Relaxed structures: Fm-3m Ag(110) on R-3m Bi2Se3(0001)

5 cells of Ag(110) on 4 of Bi2Se3(0001), with [001] along [1-210]; the film is strained by +1.6% and −0.5% in the plane and −0.4% along its normal. The learned potential PET-MAD placed the film on the substrate, for up to three pairs of terminations. DFT then relaxed up to 6 Å on each side of the interface, with the rest of the substrate held and the rest of the film rigid, and the same atoms of each slab alone.

The interface (Ag40Bi24Se36), relaxed in r2SCAN+rVV10:
100
Lattice="4.1476 0 0 0 14.3676 0 0 0 51.84" pbc="T T F"
Se 0.008 0.007 6.603
Se 2.082 3.599 6.603
Se 0.008 7.191 6.603
Se 2.082 10.782 6.603
Bi 2.08 1.204 8.141
Bi 0.006 4.795 8.141
Bi 2.08 8.387 8.141
Bi 0.006 11.979 8.141
Se 0.005 2.398 10.078
Se 2.079 5.99 10.078
Se 0.005 9.582 10.078
Se 2.079 13.174 10.078
Bi 0 0 11.997
Bi 2.074 3.592 11.997
Bi 0 7.184 11.997
Bi 2.074 10.776 11.997
Se 2.074 1.197 13.556
Se 0 4.789 13.556
Se 2.074 8.381 13.556
Se 0 11.973 13.556
Se 0 2.395 16.302
Se 2.074 5.986 16.302
Se 0 9.578 16.302
Se 2.074 13.17 16.302
Bi 0 0 17.861
Bi 2.074 3.592 17.861
Bi 0 7.184 17.861
Bi 2.074 10.776 17.861
Se 2.074 1.197 19.797
Se 0 4.789 19.797
Se 2.074 8.381 19.797
Se 0 11.973 19.797
Bi 0 2.395 21.732
Bi 2.074 5.986 21.732
Bi 0 9.578 21.732
Bi 2.074 13.17 21.732
Se 0 0 23.291
Se 2.074 3.592 23.291
Se 0 7.184 23.291
Se 2.074 10.776 23.291
Se 2.074 1.197 26.037
Se 0 4.789 26.037
Se 2.074 8.381 26.037
Se 0 11.973 26.037
Bi 0 2.395 27.596
Bi 2.074 5.986 27.596
Bi 0 9.578 27.596
Bi 2.074 13.17 27.596
Se 4.134 0.01 29.581
Se 2.075 3.575 29.581
Se 0.004 7.168 29.564
Se 2.074 10.794 29.572
Bi 2.103 1.201 31.44
Bi 4.096 4.77 31.43
Bi 2.115 8.376 31.417
Bi 4.114 11.992 31.453
Se 2.062 5.988 33.021
Se 0.013 9.577 33.025
Se 4.125 2.374 33.092
Se 2.085 13.172 33.113
Ag 3.135 0.534 35.289
Ag 3.105 3.422 35.369
Ag 3.154 6.285 35.406
Ag 3.099 9.145 35.404
Ag 3.135 12.008 35.35
Ag 1.055 1.954 36.69
Ag 1.054 4.828 36.724
Ag 1.05 7.717 36.732
Ag 1.052 10.605 36.712
Ag 1.048 13.474 36.681
Ag 3.127 0.532 38.134
Ag 3.12 3.405 38.169
Ag 3.139 6.279 38.185
Ag 3.114 9.153 38.181
Ag 3.133 12.028 38.157
Ag 1.05 1.964 39.591
Ag 1.056 4.839 39.608
Ag 1.053 7.716 39.611
Ag 1.051 10.592 39.602
Ag 1.057 13.465 39.587
Ag 3.127 0.53 41.033
Ag 3.127 3.404 41.033
Ag 3.127 6.277 41.033
Ag 3.127 9.151 41.033
Ag 3.127 12.024 41.033
Ag 1.052 1.97 42.444
Ag 1.052 4.843 42.444
Ag 1.052 7.717 42.444
Ag 1.052 10.591 42.444
Ag 1.052 13.464 42.444
Ag 3.125 0.53 43.945
Ag 3.125 3.404 43.945
Ag 3.125 6.277 43.945
Ag 3.125 9.151 43.945
Ag 3.125 12.024 43.945
Ag 1.049 1.966 45.243
Ag 1.049 4.84 45.243
Ag 1.049 7.713 45.243
Ag 1.049 10.587 45.243
Ag 1.049 13.46 45.243

The strained slab of Fm-3m Ag(110) alone (Ag40), relaxed in r2SCAN+rVV10:
40
Lattice="4.1476 0 0 0 14.3676 0 0 0 23.04" pbc="T T F"
Ag 3.124 0.529 6.591
Ag 3.125 3.404 6.589
Ag 3.124 6.278 6.591
Ag 3.124 9.151 6.59
Ag 3.124 12.024 6.591
Ag 1.052 1.967 7.887
Ag 1.052 4.841 7.889
Ag 1.052 7.715 7.89
Ag 1.051 10.589 7.891
Ag 1.052 13.462 7.889
Ag 3.128 0.533 9.392
Ag 3.128 3.407 9.394
Ag 3.129 6.28 9.394
Ag 3.129 9.153 9.394
Ag 3.128 12.028 9.394
Ag 1.055 1.967 10.797
Ag 1.056 4.842 10.798
Ag 1.056 7.715 10.797
Ag 1.056 10.589 10.798
Ag 1.055 13.462 10.797
Ag 3.13 0.528 12.241
Ag 3.13 3.402 12.241
Ag 3.13 6.276 12.241
Ag 3.13 9.149 12.241
Ag 3.13 12.023 12.241
Ag 1.055 1.968 13.652
Ag 1.055 4.842 13.652
Ag 1.055 7.715 13.652
Ag 1.055 10.589 13.652
Ag 1.055 13.462 13.652
Ag 3.127 0.529 15.152
Ag 3.127 3.402 15.152
Ag 3.127 6.276 15.152
Ag 3.127 9.149 15.152
Ag 3.127 12.023 15.152
Ag 1.052 1.964 16.451
Ag 1.052 4.838 16.451
Ag 1.052 7.712 16.451
Ag 1.052 10.585 16.451
Ag 1.052 13.459 16.451
